Relaxed surfaces of Ta3Si (P42/n)

Miller indices refer to the conventional cell with roughly a = 10.2 Å, c = 5.2 Å. A slab's termination, or an adsorbate's site, needn't be the most stable one. Unless it was free, the lattice is the bulk crystal's, which may come from another functional.

A (110) slab with H added as an adsorbate (HSi8Ta24), relaxed in r2SCAN with the first 16 atoms held:
33
Lattice="5.1936 0 0 0 14.3799 0 0 0 20.6614" pbc="T T F"
Ta 4.032 3.335 6.474
Si 0.22 5.475 6.481
Ta 1.162 10.525 6.474
Si 4.974 12.665 6.481
Ta 2.801 5.884 6.559
Ta 2.393 13.074 6.559
Ta 0.123 0.824 6.948
Ta 5.071 8.014 6.948
Si 2.711 1.225 7.075
Si 2.483 8.415 7.075
Ta 1.431 3.468 7.69
Ta 3.763 10.658 7.69
Ta 1.418 6.423 8.811
Ta 3.775 13.613 8.811
Ta 4.089 4.977 8.925
Ta 1.104 12.167 8.925
Ta 4.081 2.21 9.239
Ta 1.099 9.396 9.23
Ta 1.415 0.766 9.348
Ta 3.773 7.959 9.341
Ta 1.472 3.702 10.455
Ta 3.756 10.906 10.469
Si 2.707 5.97 11.039
Si 2.48 13.149 11.086
Ta 5.069 13.551 11.215
Ta 0.126 6.368 11.32
Ta 2.792 1.294 11.603
Ta 2.382 8.491 11.596
Si 0.201 1.715 11.654
Ta 4.076 3.902 11.709
Si 4.962 8.907 11.674
Ta 1.159 11.042 11.687
H 4.958 5.228 12.821

A (110) slab with H added as an adsorbate (HSi8Ta24), relaxed in r2SCAN with the first 16 atoms held:
33
Lattice="5.1936 0 0 0 14.3799 0 0 0 20.6614" pbc="T T F"
Ta 4.032 3.335 6.474
Si 0.22 5.475 6.481
Ta 1.162 10.525 6.474
Si 4.974 12.665 6.481
Ta 2.801 5.884 6.559
Ta 2.393 13.074 6.559
Ta 0.123 0.824 6.948
Ta 5.071 8.014 6.948
Si 2.711 1.225 7.075
Si 2.483 8.415 7.075
Ta 1.431 3.468 7.69
Ta 3.763 10.658 7.69
Ta 1.418 6.423 8.811
Ta 3.775 13.613 8.811
Ta 4.089 4.977 8.925
Ta 1.104 12.167 8.925
Ta 4.072 2.215 9.239
Ta 1.103 9.402 9.238
Ta 1.407 0.777 9.345
Ta 3.78 7.967 9.345
Ta 1.436 3.71 10.521
Ta 3.759 10.911 10.465
Si 2.753 5.988 11.062
Si 2.483 13.15 11.079
Ta 0.159 6.413 11.236
Ta 5.071 13.538 11.212
Ta 2.761 1.291 11.608
Ta 2.398 8.509 11.599
Si 0.18 1.687 11.675
Ta 4.006 3.831 11.665
Si 4.979 8.925 11.677
Ta 1.17 11.05 11.699
H 0.498 4.709 12.092

A (110) slab with N added as an adsorbate (NSi8Ta24), relaxed in r2SCAN with the first 16 atoms held:
33
Lattice="5.1936 0 0 0 14.3799 0 0 0 20.6614" pbc="T T F"
Ta 4.032 3.335 6.474
Si 0.22 5.475 6.481
Ta 1.162 10.525 6.474
Si 4.974 12.665 6.481
Ta 2.801 5.884 6.559
Ta 2.393 13.074 6.559
Ta 0.123 0.824 6.948
Ta 5.071 8.014 6.948
Si 2.711 1.225 7.075
Si 2.483 8.415 7.075
Ta 1.431 3.468 7.69
Ta 3.763 10.658 7.69
Ta 1.418 6.423 8.811
Ta 3.775 13.613 8.811
Ta 4.089 4.977 8.925
Ta 1.104 12.167 8.925
Ta 4.074 2.212 9.236
Ta 1.115 9.404 9.225
Ta 1.402 0.758 9.331
Ta 3.782 7.984 9.315
Ta 3.767 10.918 10.456
Ta 1.435 3.727 10.575
Si 2.78 6.004 11.035
Si 2.484 13.133 11.075
Ta 5.07 13.525 11.219
Ta 0.134 6.415 11.298
Ta 2.738 1.231 11.605
Ta 2.401 8.488 11.587
Si 0.157 1.656 11.65
Ta 3.977 3.864 11.737
Si 4.969 8.946 11.681
Ta 1.17 11.051 11.695
N 0.484 4.724 12.197

A (110) slab with N added as an adsorbate (NSi8Ta24), relaxed in r2SCAN with the first 16 atoms held:
33
Lattice="5.1936 0 0 0 14.3799 0 0 0 20.6614" pbc="T T F"
Ta 4.032 3.335 6.474
Si 0.22 5.475 6.481
Ta 1.162 10.525 6.474
Si 4.974 12.665 6.481
Ta 2.801 5.884 6.559
Ta 2.393 13.074 6.559
Ta 0.123 0.824 6.948
Ta 5.071 8.014 6.948
Si 2.711 1.225 7.075
Si 2.483 8.415 7.075
Ta 1.431 3.468 7.69
Ta 3.763 10.658 7.69
Ta 1.418 6.423 8.811
Ta 3.775 13.613 8.811
Ta 4.089 4.977 8.925
Ta 1.104 12.167 8.925
Ta 4.092 2.208 9.232
Ta 1.42 0.771 9.344
Ta 3.804 7.958 9.34
Ta 1.118 9.402 9.279
Ta 1.449 3.711 10.468
Ta 3.774 10.894 10.458
Si 2.697 5.95 11.081
Si 2.469 13.152 11.08
Ta 0.091 6.371 11.182
Ta 5.044 13.589 11.224
Ta 2.8 1.312 11.597
Si 0.228 1.723 11.667
Ta 4.038 3.86 11.682
Ta 2.378 8.457 11.741
Ta 1.155 11.039 11.726
Si 4.919 8.911 11.786
N 1.132 9.445 12.913
